Relaxed structures from a DFT study of MoO2Cl2 adsorbed on Ge(100)-(2×1), with one H on each dimer atom

They can include metastable forms and reference structures, such as a clean host or a free molecule. Learned potentials proposed many of the starting structures, and made any amorphous part.

A slab (Cl2Ge56H24MoO2), relaxed in r2SCAN+rVV10 with the first 32 atoms held:
85
Lattice="11.3135 0 0 0 11.3135 0 0 0 32" pbc="T T F"
H 3.677 0.849 5.007
H 9.331 0.846 5
H 4.808 1.98 5.007
H 10.467 1.982 5
H 0.846 3.674 5
H 6.505 3.677 5.007
H 1.982 4.811 5
H 7.637 4.808 5.007
H 3.674 6.503 5
H 9.334 6.505 5.007
H 4.811 7.639 5
H 10.465 7.637 5.007
H 0.849 9.334 5.007
H 6.503 9.331 5
H 1.98 10.465 5.007
H 7.639 10.467 5
Ge 2.828 0 5.937
Ge 8.485 0 5.937
Ge 0 2.828 5.937
Ge 5.657 2.828 5.937
Ge 2.828 5.657 5.937
Ge 8.485 5.657 5.937
Ge 0 8.485 5.937
Ge 5.657 8.485 5.937
Ge 1.414 1.414 7.352
Ge 7.071 1.414 7.352
Ge 4.243 4.243 7.352
Ge 9.899 4.243 7.352
Ge 1.414 7.071 7.352
Ge 7.071 7.071 7.352
Ge 4.243 9.899 7.352
Ge 9.899 9.899 7.352
Ge 11.29 0.022 8.759
Ge 8.507 2.806 8.759
Ge 2.806 2.85 8.757
Ge 0.022 5.635 8.757
Ge 5.635 5.679 8.758
Ge 2.85 8.463 8.758
Ge 8.463 8.508 8.758
Ge 5.68 11.292 8.757
Ge 4.244 1.415 10.081
Ge 7.07 4.241 10.084
Ge 9.9 7.072 10.082
Ge 1.413 9.898 10.085
Ge 9.897 1.411 10.257
Ge 1.411 4.239 10.252
Ge 4.242 7.07 10.253
Ge 7.077 9.905 10.253
Ge 2.829 0.002 11.441
Ge 5.657 2.825 11.447
Ge 8.486 5.657 11.442
Ge 11.31 8.486 11.447
Ge 8.487 0.002 11.726
Ge 11.31 2.826 11.716
Ge 2.824 5.652 11.708
Ge 5.661 8.489 11.703
Ge 1.5 1.333 13.003
Ge 6.987 1.497 13.014
Ge 4.318 4.158 12.996
Ge 9.817 4.328 13.005
Ge 7.154 6.995 12.991
Ge 1.33 7.147 12.996
Ge 9.981 9.816 13.015
Ge 4.167 9.983 12.992
Ge 7.935 3.383 14.248
Ge 6.173 5.143 14.247
Ge 2.314 9.002 14.247
Ge 0.555 10.765 14.247
Ge 5.122 0.529 14.264
Ge 3.36 2.297 14.265
Ge 10.782 6.188 14.265
Ge 9.014 7.95 14.264
O 8.607 0.12 15.495
H 5.483 0.137 15.706
H 2.98 2.676 15.707
H 8.291 3.05 15.708
H 5.801 5.517 15.693
H 11.16 5.809 15.708
H 8.62 8.31 15.706
H 2.687 8.632 15.693
H 0.224 11.122 15.707
Mo 8.987 0.491 17.095
O 10.167 1.681 17.082
Cl 9.755 9.967 18.142
Cl 7.152 1.239 18.16

A slab (Cl2Ge56H24MoO2), relaxed in r2SCAN+rVV10 with the first 32 atoms held:
85
Lattice="11.3135 0 0 0 11.3135 0 0 0 32" pbc="T T F"
H 3.677 0.849 5.007
H 9.331 0.846 5
H 4.808 1.98 5.007
H 10.467 1.982 5
H 0.846 3.674 5
H 6.505 3.677 5.007
H 1.982 4.811 5
H 7.637 4.808 5.007
H 3.674 6.503 5
H 9.334 6.505 5.007
H 4.811 7.639 5
H 10.465 7.637 5.007
H 0.849 9.334 5.007
H 6.503 9.331 5
H 1.98 10.465 5.007
H 7.639 10.467 5
Ge 2.828 0 5.937
Ge 8.485 0 5.937
Ge 0 2.828 5.937
Ge 5.657 2.828 5.937
Ge 2.828 5.657 5.937
Ge 8.485 5.657 5.937
Ge 0 8.485 5.937
Ge 5.657 8.485 5.937
Ge 1.414 1.414 7.352
Ge 7.071 1.414 7.352
Ge 4.243 4.243 7.352
Ge 9.899 4.243 7.352
Ge 1.414 7.071 7.352
Ge 7.071 7.071 7.352
Ge 4.243 9.899 7.352
Ge 9.899 9.899 7.352
Ge 5.67 0 8.76
Ge 11.294 0.018 8.757
Ge 2.824 2.844 8.756
Ge 8.511 2.801 8.758
Ge 0.002 5.644 8.755
Ge 5.629 5.684 8.762
Ge 2.853 8.459 8.759
Ge 8.468 8.495 8.758
Ge 4.265 1.443 10.129
Ge 7.07 4.238 10.077
Ge 9.877 7.053 10.121
Ge 1.416 9.895 10.082
Ge 1.417 4.248 10.202
Ge 7.065 9.901 10.214
Ge 9.902 1.408 10.254
Ge 4.24 7.072 10.268
Ge 11.312 8.48 11.45
Ge 2.836 11.309 11.442
Ge 5.687 2.881 11.514
Ge 8.447 5.619 11.491
Ge 0.048 2.823 11.667
Ge 2.793 5.641 11.689
Ge 5.677 8.507 11.693
Ge 8.483 11.279 11.687
Ge 1.508 1.326 12.993
Ge 6.979 1.433 13
Ge 4.277 4.19 13.028
Ge 9.905 4.332 12.966
Ge 7.136 7.005 13.01
Ge 1.333 7.153 13.005
Ge 9.979 9.806 13.006
Ge 4.164 9.979 12.997
Ge 5.107 0.52 14.29
Ge 3.347 2.295 14.283
Ge 8.521 2.823 14.285
Ge 10.79 6.198 14.284
Ge 9.008 7.949 14.275
Ge 2.301 9.017 14.261
Ge 0.53 10.784 14.255
Ge 5.514 5.804 14.391
H 4.466 6.9 14.677
H 9.355 2 15.286
O 7.622 3.898 15.481
H 5.5 0.121 15.718
H 2.947 2.639 15.722
H 11.164 5.79 15.715
H 8.634 8.326 15.715
H 2.672 8.646 15.704
H 0.15 11.175 15.692
Mo 6.372 4.615 16.581
Cl 4.126 5.137 17.029
O 7.151 5.822 17.427
Cl 5.98 2.629 17.69
